Relaxed point defects in Zr3SnN (Cmcm)

Each is one defect in a periodic cell, named by the atoms that it adds and removes. Nearby atoms may have rearranged, and its site needn't be the most stable one. Unless it was free, the lattice is the bulk crystal's, which may come from another functional.

One N vacancy (N11Sn12Zr36), relaxed in r2SCAN:
59
Lattice="-10.4099 0 0 5.2049 5.8873 8.9904 0 23.5494 17.9808" pbc="T T T"
N -6.892 0 0
N -3.518 0 0
Sn -8.676 2.916 2.265
Sn -5.205 2.933 2.258
Sn -1.734 2.916 2.265
Zr -6.931 4.463 4.148
Zr -3.479 4.463 4.148
Zr 0 4.458 4.119
N -8.671 5.894 4.505
N -5.205 5.896 4.547
N -1.738 5.894 4.505
Zr -1.727 5.386 6.745
Zr 1.727 5.386 6.745
Zr -5.205 5.434 6.823
Sn -5.205 8.808 6.791
Zr 0 7.336 8.613
Zr -3.33 7.375 8.616
Zr 3.33 7.375 8.616
N -6.939 11.775 8.99
N -3.471 11.775 8.99
N 0 11.775 8.99
Zr -8.667 10.319 9.35
Zr -5.205 10.329 9.385
Zr -1.743 10.319 9.35
Zr 0 12.239 11.243
Zr -6.931 12.292 11.243
Zr -3.479 12.292 11.243
Sn -8.7 14.661 11.253
Sn -1.71 14.661 11.253
Zr -6.946 16.207 13.107
Zr -3.464 16.207 13.107
Zr 0 16.218 13.119
Zr -5.205 13.219 13.852
Zr -1.741 13.23 13.864
Zr 1.741 13.23 13.864
Sn -3.495 14.776 15.718
Sn 3.495 14.776 15.718
Zr -1.726 17.144 15.728
Zr 1.726 17.144 15.728
Zr -5.205 17.198 15.728
Zr -3.462 19.118 17.621
Zr 0 19.108 17.586
Zr 3.462 19.118 17.621
Zr -8.535 22.062 18.355
Zr -5.205 22.1 18.358
Zr -1.875 22.062 18.355
Zr 0 24.002 20.148
Sn 0 20.628 20.18
Zr -6.932 24.051 20.226
Zr -3.478 24.051 20.226
N 0 23.541 22.424
N -3.467 23.543 22.466
N 3.467 23.543 22.466
Zr -1.726 24.973 22.823
Zr 1.726 24.973 22.823
Zr -5.205 24.979 22.852
Sn -3.471 26.521 24.706
Sn 0 26.504 24.714
Sn 3.471 26.521 24.706

One interstitial He atom (HeN4Sn4Zr12), relaxed in r2SCAN with the lattice free:
21
Lattice="-1.7249 -5.9775 0.0142 -6.9111 0.0035 -0.0004 10.3662 0.0166 -9.0414" pbc="T T T"
N 1.717 -5.953 -8.968
N 5.203 -5.899 -8.926
He 5.181 -3.427 -8.802
Zr 8.636 -1.456 -8.593
Zr 5.184 -1.335 -8.534
Zr 5.182 -5.475 -6.661
Zr 1.736 -5.44 -6.686
Sn 0.009 -3.017 -6.676
Sn 3.446 -3.012 -6.68
Zr 1.738 -1.418 -4.856
Zr -1.734 -1.436 -4.834
N -1.723 -5.961 -4.419
N 1.73 -5.947 -4.435
Zr -3.445 -4.508 -4.068
Zr -0.007 -4.499 -4.052
Sn 1.753 -2.888 -2.31
Sn -1.748 -2.896 -2.2
Zr 0.002 -0.525 -2.214
Zr -3.454 -0.44 -2.188
Zr -6.987 -4.523 -0.367
Zr -3.371 -4.551 -0.333
